Relaxed surfaces of CrTi3Sn8 (C2)

Miller indices refer to the conventional cell with roughly a = 5.6 Å, b = 19.1 Å, c = 5.7 Å, beta = 119.7°. A slab's termination, or an adsorbate's site, needn't be the most stable one. Unless it was free, the lattice is the bulk crystal's, which may come from another functional.

A (010) slab (4 Cr, 32 Sn and 12 Ti atoms), relaxed in r2SCAN with the first 24 atoms held:
48
Lattice="5.6595 0 0 -0.0461 9.7433 0 0 0 32.2237" pbc="T T F"
Sn 2.815 1.652 12.168
Sn 0.028 3.248 12.164
Sn 5.621 6.523 12.168
Sn 2.835 8.12 12.164
Sn 0.023 0.021 13.839
Sn 2.83 4.893 13.839
Ti 1.425 2.46 14.503
Ti 4.232 7.332 14.503
Cr 4.259 2.455 14.611
Cr 1.407 7.327 14.611
Sn 2.849 0.022 15.31
Sn -0.004 4.894 15.31
Sn 0.062 1.628 16.913
Sn 2.817 3.278 16.916
Sn 2.868 6.499 16.913
Sn -0.035 8.149 16.916
Sn 2.867 0.028 18.583
Sn 0.014 4.899 18.583
Ti 0.035 0.024 19.286
Ti 2.842 4.895 19.286
Ti 1.442 2.463 19.39
Ti 4.249 7.334 19.39
Sn 4.272 2.462 20.006
Sn 1.419 7.334 20.006
Sn 3.934 0.982 7.215
Sn 1.081 5.854 7.215
Sn 3.922 4.265 7.391
Sn 1.069 9.136 7.391
Sn 1.405 2.447 9.101
Sn 4.212 7.319 9.101
Ti 4.245 2.426 9.74
Ti 1.392 7.298 9.74
Ti 2.858 0.021 9.784
Ti 0.005 4.893 9.784
Sn 0.03 0.006 10.393
Sn 2.837 4.877 10.393
Sn 1.514 0.842 21.713
Sn 1.37 4.085 21.713
Sn 4.321 5.714 21.713
Sn 4.177 8.957 21.713
Ti 2.873 0.025 24.038
Sn 4.275 2.461 24.006
Ti 0.02 4.896 24.038
Sn 1.423 7.333 24.006
Cr 0.044 0.025 24.059
Cr 2.85 4.897 24.059
Sn 1.445 2.462 24.845
Sn 4.252 7.333 24.845

A (010) slab (4 Cr, 32 Sn and 12 Ti atoms), relaxed in r2SCAN with the first 24 atoms held:
48
Lattice="5.6595 0 0 -0.0461 9.7433 0 0 0 32.1595" pbc="T T F"
Sn 4.277 2.471 12.169
Sn 1.424 7.343 12.169
Ti 2.872 0.039 12.833
Ti 0.019 4.911 12.833
Cr 0.047 0.034 12.941
Cr 2.853 4.906 12.941
Sn 1.443 2.473 13.64
Sn 4.25 7.344 13.64
Sn 4.264 0.857 15.246
Sn 4.315 4.078 15.243
Sn 1.412 5.728 15.246
Sn 1.462 8.95 15.243
Sn 1.461 2.478 16.913
Sn 4.268 7.35 16.913
Ti 4.289 2.474 17.615
Ti 1.436 7.346 17.615
Ti 2.889 0.042 17.72
Ti 0.036 4.913 17.72
Sn 0.059 0.041 18.336
Sn 2.866 4.913 18.336
Sn 2.856 1.681 20.061
Sn 0.069 3.278 20.057
Sn 0.003 6.553 20.061
Sn 2.876 8.149 20.057
Sn 2.875 0.002 7.308
Sn 0.022 4.874 7.308
Sn 4.308 2.435 8.123
Ti 2.853 4.848 8.128
Sn 1.455 7.306 8.123
Ti 0 9.719 8.128
Ti 1.477 2.457 8.189
Ti 4.284 7.328 8.189
Sn 1.449 0.841 10.508
Sn 1.415 4.082 10.509
Sn 4.255 5.712 10.508
Sn 4.222 8.953 10.509
Sn 0.058 0.045 22.003
Sn 2.865 4.917 22.003
Ti 1.462 2.482 22.439
Cr 4.293 2.481 22.416
Cr 1.44 7.352 22.416
Ti 4.268 7.353 22.439
Sn 2.887 0.046 23.202
Sn 0.034 4.917 23.202
Sn 0.009 1.664 24.918
Sn 2.918 3.293 24.922
Sn 2.816 6.536 24.918
Sn 0.065 8.165 24.922

A (021) slab (6 Cr, 48 Sn and 18 Ti atoms), relaxed in r2SCAN with the first 24 atoms held:
72
Lattice="10.7267 0 0 -0.0416 11.2909 0 0 0 26.2637" pbc="T T F"
Sn 5.591 0.089 11.718
Sn 0.177 4.325 11.704
Sn 5.57 5.734 11.718
Sn 0.157 9.97 11.704
Ti 0.906 1.506 12.07
Cr 6.268 2.917 12.07
Ti 0.886 7.152 12.07
Cr 6.247 8.562 12.07
Sn 8.704 1.487 12.375
Sn 3.346 2.943 12.417
Sn 8.683 7.133 12.375
Sn 3.325 8.589 12.417
Sn 2.637 0.081 13.844
Sn 2.616 5.727 13.844
Sn 7.933 4.376 13.864
Sn 7.912 10.021 13.864
Ti 10.441 0.11 14.196
Ti 5.061 4.336 14.197
Ti 10.421 5.756 14.196
Ti 5.04 9.981 14.197
Sn 0.345 2.935 14.526
Sn 0.324 8.58 14.526
Sn 5.793 1.516 14.56
Sn 5.772 7.162 14.56
Sn 2.794 1.443 7.408
Sn 2.773 7.088 7.408
Sn 8.215 2.977 7.493
Sn 8.194 8.622 7.493
Ti 3.113 4.283 7.774
Ti 3.092 9.928 7.774
Cr 8.475 0.102 7.881
Sn 0.256 4.458 7.939
Cr 8.454 5.747 7.881
Sn 0.236 10.104 7.939
Sn 5.609 5.624 8.112
Sn 5.588 11.269 8.112
Sn 10.254 1.607 9.426
Sn 4.908 2.827 9.449
Sn 10.233 7.252 9.426
Sn 4.887 8.472 9.449
Ti 1.976 2.967 9.826
Ti 1.955 8.612 9.826
Ti 7.305 1.476 9.889
Ti 7.284 7.122 9.889
Sn 2.551 0.113 10.169
Sn 2.531 5.758 10.169
Sn 8.049 4.299 10.307
Sn 8.028 9.945 10.307
Sn 8.68 1.505 16.048
Sn 8.659 7.15 16.048
Sn 3.383 2.959 16.079
Sn 3.362 8.604 16.079
Cr 4.007 0.169 16.383
Ti 9.325 4.295 16.427
Cr 3.986 5.815 16.383
Ti 9.304 9.941 16.427
Sn 1.054 0.078 16.831
Sn 6.356 4.396 16.813
Sn 1.033 5.723 16.831
Sn 6.335 10.042 16.813
Sn 0.297 2.831 18.24
Sn 0.277 8.477 18.24
Sn 5.611 1.637 18.338
Sn 5.591 7.282 18.338
Ti 2.804 1.499 18.459
Ti 8.148 3 18.474
Ti 2.783 7.144 18.459
Ti 8.127 8.645 18.474
Sn 8.487 0.185 18.834
Sn 8.466 5.831 18.834
Sn 3.065 4.338 18.879
Sn 3.044 9.984 18.879

A (110) slab (4 Cr, 32 Sn and 12 Ti atoms, net moment 1 μB), relaxed in r2SCAN with the first 24 atoms held:
48
Lattice="5.6595 0 0 -1.4469 9.8649 0 0 0 32.7807" pbc="T T F"
Sn 1.383 0.16 12.073
Sn 2.762 8.599 12.435
Sn 4.174 2.181 13.243
Sn 2.78 5.428 13.244
Ti -0.052 4.746 13.412
Sn -0.025 7.439 14.385
Cr 5.619 0.01 14.622
Ti 2.785 0.115 14.6
Sn 1.388 2.577 14.79
Ti 1.355 5.243 15.802
Sn 4.185 4.646 15.953
Sn 2.73 7.841 15.985
Sn 4.19 1.356 16.795
Sn -0.091 9.795 17.158
Sn 1.322 3.376 17.966
Sn -0.073 6.623 17.966
Ti 2.755 5.942 18.135
Sn 2.781 8.635 19.107
Cr 2.766 1.205 19.344
Ti -0.068 1.311 19.323
Sn 4.195 3.772 19.513
Ti 4.162 6.439 20.525
Sn 1.332 5.841 20.675
Sn -0.123 9.037 20.708
Sn 2.793 8.349 7.418
Sn 0.033 7.163 7.868
Sn 0.013 4.127 8.448
Sn 1.449 1.027 8.724
Ti 2.832 3.514 8.757
Sn 2.819 6.24 9.652
Ti 4.209 8.816 9.891
Sn 4.248 1.363 10.043
Cr 1.39 8.662 9.987
Ti 4.15 4.048 11.047
Sn 1.317 3.441 11.175
Sn -0.079 6.61 11.184
Sn 1.355 2.625 21.438
Sn 4.124 1.197 21.821
Sn 2.77 7.722 22.746
Sn 4.111 4.666 22.831
Ti -0.042 7.156 22.887
Cr -0.089 2.412 23.86
Sn -0.11 9.864 23.898
Ti 2.692 2.563 23.956
Sn 1.232 4.952 24.46
Sn 4.137 0.389 25.182
Ti 1.284 7.665 25.181
Sn 4.1 7.365 25.499

A (001) slab (6 Cr, 48 Sn and 18 Ti atoms), relaxed in r2SCAN with the first 24 atoms held:
72
Lattice="9.9704 0 0 3.1939 10.8298 0 0 0 28.5395" pbc="T T F"
Sn 5.802 2.751 12.234
Sn 7.399 8.166 12.234
Ti 7.685 0.754 13.066
Sn 2.46 2.291 13.069
Sn 9.175 3.257 13.068
Cr 4 4.783 13.068
Ti 9.282 6.169 13.066
Sn 4.057 7.706 13.069
Sn 10.772 8.672 13.068
Cr 5.597 10.198 13.068
Sn 5.024 0.109 13.906
Sn 6.621 5.524 13.906
Sn 0.07 0.095 14.708
Sn 1.667 5.51 14.708
Ti 2.709 0.762 15.509
Sn 7.422 2.319 15.513
Sn 4.281 3.241 15.504
Ti 8.994 4.8 15.512
Ti 4.305 6.177 15.509
Sn 9.019 7.734 15.513
Sn 5.878 8.656 15.504
Ti 10.591 10.215 15.512
Sn 0.866 2.764 16.306
Sn 2.463 8.179 16.306
Sn 5.075 0.087 7.57
Sn 6.671 5.502 7.57
Sn 8.315 0.451 8.115
Sn 3.484 4.987 8.111
Sn 9.912 5.866 8.115
Sn 5.08 10.402 8.111
Ti 8.491 3.365 8.234
Ti 10.088 8.78 8.234
Cr 3.23 2.081 8.337
Cr 4.827 7.496 8.337
Sn 5.833 2.802 9.001
Sn 7.43 8.217 9.001
Sn 0.874 2.775 9.752
Sn 2.471 8.19 9.752
Sn 3.453 0.469 10.634
Ti 8.207 2.102 10.602
Sn 8.23 5.033 10.55
Sn 5.05 5.883 10.634
Ti 9.804 7.517 10.602
Sn 9.827 10.448 10.55
Ti 3.48 3.439 10.654
Ti 5.077 8.853 10.654
Sn 0.037 0.038 11.39
Sn 1.634 5.453 11.39
Sn 5.03 0.072 17.151
Sn 6.627 5.487 17.151
Cr 3.272 2.138 17.944
Cr 4.869 7.553 17.944
Sn 8.35 0.572 17.99
Ti 8.489 3.463 17.969
Sn 3.331 5.055 17.991
Sn 9.947 5.987 17.99
Ti 10.086 8.877 17.969
Sn 4.928 10.47 17.991
Sn 5.861 2.851 18.901
Sn 7.457 8.266 18.901
Sn 0.913 2.82 19.569
Sn 2.51 8.235 19.569
Ti 8.223 2.187 20.333
Ti 3.527 3.419 20.311
Ti 9.82 7.602 20.333
Ti 5.124 8.833 20.311
Sn 3.258 0.57 20.538
Sn 8.457 5.083 20.481
Sn 4.855 5.985 20.538
Sn 10.054 10.498 20.481
Sn 0.106 0.105 20.967
Sn 1.703 5.519 20.967
